Relaxed surfaces of CoGa (Pm-3m)

Miller indices refer to the conventional cell with roughly a = 2.8 Å. A slab's termination, or an adsorbate's site, needn't be the most stable one. Unless it was free, the lattice is the bulk crystal's, which may come from another functional.

A (110) slab (10 Co and 10 Ga atoms), relaxed in RPBE:
20
Lattice="4.1395 0 0 0 5.7574 0 0 0 22.299" pbc="T T F"
Ga 2.07 1.439 6.836
Ga 2.07 4.318 6.836
Co 0 0 7.102
Co 0 2.879 7.102
Co 2.07 0 9.124
Ga 0 1.439 9.075
Co 2.07 2.879 9.124
Ga 0 4.318 9.075
Co 0 0 11.149
Ga 2.07 1.439 11.149
Co 0 2.879 11.149
Ga 2.07 4.318 11.149
Co 2.07 0 13.175
Ga 0 1.439 13.224
Co 2.07 2.879 13.175
Ga 0 4.318 13.224
Co 0 0 15.197
Co 0 2.879 15.197
Ga 2.07 1.439 15.463
Ga 2.07 4.318 15.463

A (110) slab with H added as an adsorbate (20 Co, 20 Ga and 1 H atoms), relaxed in RPBE with the first 24 atoms held:
41
Lattice="4.1395 5.7574 0 -4.1395 5.7574 0 0 0 22.299" pbc="T T F"
Ga -2.07 4.318 5.586
Ga 2.07 4.318 5.586
Ga -2.07 7.197 5.586
Ga 2.07 7.197 5.586
Co 0 0 5.852
Co 0 2.879 5.852
Co 0 5.757 5.852
Co 0 8.636 5.852
Ga 0 1.439 7.825
Ga 0 4.318 7.825
Ga 0 7.197 7.825
Ga 0 10.076 7.825
Co -2.07 2.879 7.874
Co 2.07 2.879 7.874
Co -2.07 5.757 7.874
Co 2.07 5.757 7.874
Co 0 0 9.899
Co 0 2.879 9.899
Ga -2.07 4.318 9.899
Ga 2.07 4.318 9.899
Co 0 5.757 9.899
Ga -2.07 7.197 9.899
Ga 2.07 7.197 9.899
Co 0 8.636 9.899
Co -2.065 5.757 11.933
Co 2.063 5.756 11.933
Co -2.065 8.636 11.933
Co 2.063 8.637 11.933
Ga -0.001 1.439 11.951
Ga -0.001 4.297 11.977
Ga 0 7.197 11.965
Ga -0.001 10.096 11.977
Co -0.003 5.714 13.939
Co -0.003 8.679 13.939
Co -0.005 0.075 13.969
Co -0.005 2.804 13.969
Ga -2.073 4.318 14.24
Ga 2.067 4.318 14.24
Ga -1.997 7.197 14.156
Ga 1.994 7.197 14.159
H 0.039 1.439 14.971

A (110) slab with H added as an adsorbate (20 Co, 20 Ga and 1 H atoms, net moment 0.4 μB), relaxed in RPBE with the first 24 atoms held:
41
Lattice="4.1395 5.7574 0 -4.1395 5.7574 0 0 0 22.299" pbc="T T F"
Ga -2.07 4.318 5.586
Ga 2.07 4.318 5.586
Ga -2.07 7.197 5.586
Ga 2.07 7.197 5.586
Co 0 0 5.852
Co 0 2.879 5.852
Co 0 5.757 5.852
Co 0 8.636 5.852
Ga 0 1.439 7.825
Ga 0 4.318 7.825
Ga 0 7.197 7.825
Ga 0 10.076 7.825
Co -2.07 2.879 7.874
Co 2.07 2.879 7.874
Co -2.07 5.757 7.874
Co 2.07 5.757 7.874
Co 0 0 9.899
Co 0 2.879 9.899
Ga -2.07 4.318 9.899
Ga 2.07 4.318 9.899
Co 0 5.757 9.899
Ga -2.07 7.197 9.899
Ga 2.07 7.197 9.899
Co 0 8.636 9.899
Co -2.054 2.879 11.933
Co 2.053 2.879 11.932
Co -2.07 5.757 11.929
Co 2.069 5.757 11.929
Ga -0.001 1.427 11.972
Ga -0.001 4.331 11.972
Ga -0.001 7.201 11.963
Ga -0.001 10.072 11.963
Co -0.001 5.787 13.932
Co -0.001 8.636 13.937
Co -0.001 11.485 13.932
Co -0.001 2.879 13.973
Ga -2.062 4.31 14.204
Ga 2.061 4.31 14.202
Ga -2.079 7.205 14.202
Ga 2.077 7.205 14.204
H -0.005 2.881 15.471

A (110) slab with S added as an adsorbate (20 Co, 20 Ga and 1 S atoms), relaxed in RPBE with the first 24 atoms held:
41
Lattice="4.1395 5.7574 0 -4.1395 5.7574 0 0 0 22.299" pbc="T T F"
Ga -2.07 4.318 5.586
Ga 2.07 4.318 5.586
Ga -2.07 7.197 5.586
Ga 2.07 7.197 5.586
Co 0 0 5.852
Co 0 2.879 5.852
Co 0 5.757 5.852
Co 0 8.636 5.852
Ga 0 1.439 7.825
Ga 0 4.318 7.825
Ga 0 7.197 7.825
Ga 0 10.076 7.825
Co -2.07 2.879 7.874
Co 2.07 2.879 7.874
Co -2.07 5.757 7.874
Co 2.07 5.757 7.874
Co 0 0 9.899
Co 0 2.879 9.899
Ga -2.07 4.318 9.899
Ga 2.07 4.318 9.899
Co 0 5.757 9.899
Ga -2.07 7.197 9.899
Ga 2.07 7.197 9.899
Co 0 8.636 9.899
Co -2.068 2.893 11.925
Ga -0.001 4.29 11.948
Co 2.071 5.743 11.925
Ga 0.007 7.197 11.948
Ga 0 10.104 11.948
Ga -0.001 1.439 11.986
Co -2.07 5.781 11.966
Co -2.07 8.613 11.966
Co -0.005 5.669 13.893
Co -0.004 8.725 13.892
Co -0.141 2.83 14.014
Co 3.997 5.805 14.014
Ga 1.907 7.197 14.104
Ga 2.023 4.276 14.203
Ga -2.116 4.36 14.203
Ga -1.847 7.198 14.287
S 0.423 1.438 15.658
